Relaxed surfaces of BaRa4O5 (R-3m)

Miller indices refer to the conventional cell with roughly a = 3.9 Å, c = 50.9 Å. A slab's termination, or an adsorbate's site, needn't be the most stable one. Unless it was free, the lattice is the bulk crystal's, which may come from another functional.

A (01-12) slab (4 Ba, 20 O and 16 Ra atoms), relaxed in r2SCAN+rVV10 with the first 18 atoms held:
40
Lattice="3.8975 0 0 0 16.8847 0 0 0 29.5396" pbc="T T F"
O 0 0.372 12.194
Ra 1.949 8.921 12.208
O 0 3.736 12.646
O 0 7.093 13.097
Ba 1.949 15.535 13.097
O 0 10.45 13.549
Ra 1.949 5.265 13.987
O 0 13.813 14.001
Ra 0 1.759 14.65
Ra 1.949 11.977 14.889
O 1.949 16.807 15.539
Ra 0 8.471 15.553
O 1.949 3.286 15.991
O 1.949 6.643 16.442
Ba 0 15.085 16.442
O 1.949 10 16.894
Ra 0 4.815 17.332
O 1.949 13.363 17.346
Ra 2.438 2.58 7.741
Ra 2.618 9.381 8.636
O 2.06 0.564 9.031
O 0.501 3.469 9.049
Ba 0.077 15.981 9.823
O 2.189 7.322 9.874
O 0.691 10.255 9.946
Ra 0.197 5.758 10.55
O 1.976 14.164 10.83
Ra 1.855 2.232 11.312
Ra 0.035 12.481 11.45
Ra 1.917 1.247 18.102
Ra 0.134 11.501 18.209
O 3.81 16.413 18.722
Ra 2.191 7.985 18.998
O 2.906 3.372 19.583
O 0.334 6.358 19.647
Ba 1.86 14.625 19.718
O 1.236 10.137 20.457
O 3.756 13.112 20.506
Ra 0.924 4.319 20.865
Ra 3.215 11.095 21.747

A (10-11) slab (8 Ba, 40 O and 32 Ra atoms), relaxed in r2SCAN+rVV10 with the first 34 atoms held:
80
Lattice="7.795 0 0 -1.9488 16.7718 0 0 0 29.3909" pbc="T T F"
Ra 0 3.582 12.23
Ra 3.898 3.582 12.23
O 1.949 15.491 12.557
O 5.846 15.491 12.557
O 1.949 12.105 12.784
O 5.846 12.105 12.784
O 1.949 8.726 13.012
O 5.846 8.726 13.012
O 1.949 5.346 13.239
O 5.846 5.346 13.239
O 1.949 1.96 13.466
O 5.846 1.96 13.466
Ra 0 13.869 13.793
Ra 3.898 13.869 13.793
Ra 0 7.112 14.248
Ra 3.898 7.112 14.248
Ba 0 0.453 14.695
Ba 3.898 0.453 14.695
Ra 1.949 10.566 15.143
Ra 5.846 10.566 15.143
Ra 1.949 3.809 15.597
Ra 5.846 3.809 15.597
O 0 15.718 15.924
O 3.898 15.718 15.924
O 0 12.331 16.152
O 3.898 12.331 16.152
O 0 8.952 16.379
O 3.898 8.952 16.379
O 0 5.573 16.607
O 3.898 5.573 16.607
O 0 2.186 16.834
O 3.898 2.186 16.834
Ra 1.949 14.095 17.161
Ra 5.846 14.095 17.161
Ba 5.845 16.372 8.154
Ra 1.951 10.072 8.53
Ra 5.845 10.072 8.558
Ra 1.997 3.338 8.911
Ra 5.803 3.349 8.916
O 0.05 11.631 9.405
O 3.847 11.641 9.403
O -0.26 15.266 9.389
O 4.157 15.266 9.39
O -0.001 1.632 9.714
O -0.014 8.568 9.718
O 3.91 8.587 9.744
O 0.009 4.817 9.883
O 3.892 4.97 9.852
O 3.9 1.935 10.115
Ra 1.95 13.746 10.053
Ra 5.847 13.478 10.405
Ra 1.954 6.871 10.736
Ra 5.842 6.881 10.754
Ba 1.991 0.168 11.327
Ba 5.803 0.171 11.325
Ra 0.025 10.35 11.863
Ra 3.873 10.355 11.867
Ra 1.924 7.328 17.528
Ra 5.87 7.322 17.524
Ba 1.907 0.737 18.064
Ba 5.889 0.735 18.065
Ra 3.902 10.797 18.637
Ra -0.005 10.807 18.655
Ra 3.897 4.2 18.986
Ra -0.001 3.932 19.338
O 5.843 15.742 19.276
O 5.851 12.708 19.539
O 1.94 12.861 19.508
O 5.834 9.091 19.647
O 1.963 9.109 19.673
O 1.95 16.045 19.677
O 2.209 2.411 20.002
O 5.587 2.411 20.001
O 1.899 6.047 19.986
O 5.897 6.037 19.988
Ra -0.048 14.34 20.48
Ra 3.941 14.328 20.475
Ra 3.899 7.606 20.833
Ra -0.002 7.606 20.86
Ba 3.899 1.305 21.237

A (0 1 -1 14) slab (5 Ba, 25 O and 20 Ra atoms), relaxed in r2SCAN+rVV10:
50
Lattice="3.8975 0 0 0 22.9813 0 0 0 26.9812" pbc="T T F"
Ra 0 9.754 8.12
Ra 0 0.235 8.389
O 1.949 11.46 8.395
Ba 0 13.768 8.577
O 1.949 1.958 8.682
O 0 6.928 8.779
Ra 0 4.334 8.884
O 1.949 15.491 8.895
O 0 20.404 9.014
Ra 0 17.781 9.115
Ra 1.949 7.447 10.417
O 0 9.618 10.729
Ra 1.949 20.876 10.659
O 1.949 4.655 10.806
O 0 0.07 10.988
Ba 1.949 11.458 11.047
O 0 13.392 11.138
O 1.949 18.093 11.079
Ra 1.949 1.946 11.42
Ra 1.949 15.379 11.603
Ra 0 5.14 12.891
O 1.949 7.127 13.248
Ra 0 18.597 13.156
O 0 2.416 13.413
Ba 0 9.1 13.491
O 1.949 20.591 13.491
O 0 15.785 13.569
O 1.949 11.074 13.733
Ra 0 22.585 13.826
Ra 0 13.06 14.09
Ra 1.949 2.822 15.378
Ra 1.949 16.255 15.561
O 0 4.809 15.843
O 1.949 0.107 15.902
Ba 1.949 6.743 15.934
O 0 18.131 15.993
O 1.949 13.546 16.175
O 0 8.583 16.252
Ra 1.949 20.307 16.322
Ra 1.949 10.754 16.564
Ra 0 0.419 17.867
O 0 20.778 17.968
O 1.949 2.71 18.086
Ra 0 13.867 18.097
O 0 11.273 18.202
O 1.949 16.243 18.299
Ba 0 4.432 18.404
O 1.949 6.741 18.586
Ra 0 17.966 18.592
Ra 0 8.447 18.861

A (0001) slab (2 Ba, 10 O and 8 Ra atoms), relaxed in r2SCAN+rVV10 with the first 10 atoms held:
20
Lattice="3.8975 0 0 0 6.7507 0 0 0 32.6541" pbc="T T F"
O 1.949 1.125 13.04
O 0 4.5 13.04
Ra 0 0 14.732
Ra 1.949 3.375 14.732
O 1.949 1.125 16.434
O 0 4.5 16.434
Ba 0 2.25 18.02
Ba 1.949 5.626 18.02
O 0 0 19.606
O 1.949 3.375 19.606
Ra 0 6.443 8.248
O 1.949 0.776 9.514
O 0 4.69 9.849
Ra 0 2.323 11.145
Ra 1.949 5.616 11.512
Ra 1.949 1.115 21.142
Ra 0 4.573 21.511
O 0 0.19 22.805
O 1.949 3.026 23.14
Ra 0 1.943 24.406

A (0 1 -1 14) slab (8 Ba, 40 O and 32 Ra atoms), relaxed in r2SCAN+rVV10 with the first 28 atoms held:
80
Lattice="3.8975 0 0 0 22.9813 0 0 0 34.3546" pbc="T T F"
O 0 15.811 13.627
O 1.949 11.026 13.758
Ra 0 22.595 13.832
Ra 0 13.037 14.106
Ra 1.949 2.85 15.333
Ra 1.949 16.273 15.607
O 0 4.861 15.681
O 1.949 0.076 15.812
Ba 1.949 6.787 15.948
O 0 18.278 15.948
O 1.949 13.498 16.085
O 0 8.713 16.216
Ra 1.949 20.282 16.29
Ra 1.949 10.723 16.563
Ra 0 0.537 17.791
O 1.949 2.547 18.138
Ra 0 13.96 18.065
O 0 20.744 18.27
Ba 0 4.473 18.406
O 1.949 15.964 18.406
O 0 11.184 18.543
O 1.949 6.4 18.674
Ra 0 17.968 18.748
Ra 0 8.41 19.021
Ra 1.949 21.205 20.249
Ra 1.949 11.646 20.523
O 0 0.234 20.596
O 1.949 18.43 20.728
Ra 0 9.766 8.115
Ra 0 0.225 8.38
O 1.949 11.473 8.406
Ba 0 13.772 8.584
O 1.949 1.942 8.671
O 0 6.94 8.772
Ra 0 4.338 8.865
O 1.949 15.489 8.914
O 0 20.401 9.035
Ra 0 17.778 9.113
Ra 1.949 7.441 10.406
O 0 9.633 10.711
Ra 1.949 20.874 10.677
O 1.949 4.653 10.76
O 0 0.073 10.975
Ba 1.949 11.46 11.056
O 0 13.407 11.146
O 1.949 18.085 11.062
Ra 1.949 1.949 11.401
Ra 1.949 15.376 11.621
Ra 0 5.157 12.883
Ra 0 18.585 13.137
O 1.949 7.116 13.263
O 0 2.402 13.419
Ba 0 9.087 13.466
O 1.949 20.542 13.55
O 0 13.7 20.804
Ba 1.949 2.174 20.888
O 1.949 8.859 20.935
O 0 4.144 21.092
Ra 1.949 15.656 21.217
Ra 1.949 6.103 21.472
Ra 0 18.866 22.734
Ra 0 9.311 22.954
O 1.949 20.834 23.209
O 0 16.157 23.293
Ba 0 22.782 23.298
O 1.949 11.188 23.379
O 1.949 1.627 23.644
O 0 6.607 23.594
Ra 0 13.367 23.677
Ra 0 3.819 23.949
Ra 1.949 16.464 25.241
O 1.949 13.84 25.319
O 0 18.753 25.441
Ra 1.949 6.923 25.49
O 1.949 4.32 25.582
O 0 9.319 25.683
Ba 1.949 20.469 25.77
O 0 22.769 25.948
Ra 1.949 11.035 25.975
Ra 1.949 1.495 26.239
